Relaxed surfaces of ReP3Si3 (R3m)

Miller indices refer to the conventional cell with roughly a = 3.5 Å, c = 38.8 Å. A slab's termination, or an adsorbate's site, needn't be the most stable one. Unless it was free, the lattice is the bulk crystal's, which may come from another functional.

A (0001) slab (3 P, 1 Re and 3 Si atoms), relaxed in r2SCAN with the first 3 atoms held:
7
Lattice="3.4234 0 0 -1.7117 2.9647 0 0 0 24.0551" pbc="T T F"
Si 1.712 0.988 10.647
Re 0 0 12.173
P 1.712 0.988 13.508
P 0 0 7.263
Si 1.712 0.988 8.298
Si 1.712 0.988 15.767
P 0 0 16.793

A (0 1 -1 11) slab (15 P, 5 Re and 15 Si atoms), relaxed in r2SCAN with the first 13 atoms held:
35
Lattice="3.4234 0 0 1.7117 17.0169 0 0 0 25.2696" pbc="T T F"
P 3.423 11.159 10.587
Si 1.712 7.064 11.041
P 3.423 14.951 11.167
Si 3.423 3.364 11.822
P 1.712 1.933 11.918
Si 3.423 12.9 12.033
Re 3.423 7.607 12.776
P 1.712 9.265 12.868
Si 3.423 5.17 13.322
P 1.712 13.057 13.448
Si 1.712 1.47 14.103
P 3.423 0.039 14.199
Si 1.712 11.006 14.314
P 1.712 5.699 7.202
Si 3.423 7.015 7.594
Si 1.712 0.879 7.985
Re 3.423 11.347 8.395
P 1.712 12.834 8.382
P 1.712 16.582 8.436
Si 3.423 8.942 8.775
Si 1.712 5.263 9.486
P 3.423 3.809 9.615
Si 1.712 14.737 9.699
Re 1.712 9.49 10.504
Re 1.712 5.822 14.946
P 3.423 7.426 15.061
Si 1.712 3.459 15.458
P 3.423 11.057 15.808
Si 1.712 16.98 16.48
Si 3.423 8.942 16.698
Re 3.423 4.408 16.984
P 1.712 6.084 17.29
Si 3.423 2.199 17.748
P 1.712 0.508 17.911
P 1.712 8.31 18.032

A (10-17) slab (24 P, 8 Re and 24 Si atoms), relaxed in r2SCAN with the first 20 atoms held:
56
Lattice="6.8467 0 0 -1.7117 14.8074 0 0 0 25.0052" pbc="T T F"
P 1.712 13.422 10.669
P 5.135 13.422 10.669
Si 1.712 4.064 11.143
Si 5.135 4.064 11.143
P 0 10.054 11.331
P 3.423 10.054 11.331
P 0 3.607 12.503
P 3.423 3.607 12.503
Si 0 7.524 12.668
Si 3.423 7.524 12.668
Re 1.712 9.336 12.828
Re 5.135 9.336 12.828
Si 1.712 13.44 12.895
Si 5.135 13.44 12.895
P 1.712 0 13.291
P 5.135 0 13.291
Si 0 5.449 13.765
Si 3.423 5.449 13.765
P 1.712 11.439 13.953
P 5.135 11.439 13.953
P 1.779 3.084 6.554
Si 2.282 5.248 6.555
Si 1.63 10.583 7.324
P -0.112 11.898 7.947
P 3.404 11.898 7.884
Si -0.528 5.742 8.027
Re 1.503 7.026 7.986
Si 5.06 10.473 8.086
Re 3.814 6.08 8.181
Si 0.179 3.469 8.312
Si 3.361 3.662 8.323
P 5.106 8.31 8.596
P 1.697 9.102 8.942
P 5.146 2.513 9.269
P 1.792 2.555 9.578
Si 1.769 6.182 10.184
Re 0.028 7.998 10.235
Si -0.008 12.062 10.208
Si 3.425 12.058 10.175
Si 5.134 6.188 10.261
Re 3.379 8.006 10.26
P 5.132 5.025 15.169
P 1.709 5.204 15.198
Si 5.171 8.855 15.283
Si 1.721 9.14 15.307
Si -0.04 13.519 15.413
Si 3.473 13.498 15.408
Re 3.609 10.846 15.46
Re -0.17 10.876 15.452
Si 1.158 7.116 16.305
Si 5.576 6.882 16.358
P 1.713 11.494 16.755
P 1.72 13.778 16.805
P 5.133 14.12 16.768
P 5.139 11.818 17.112
P 0.01 6.612 18.091
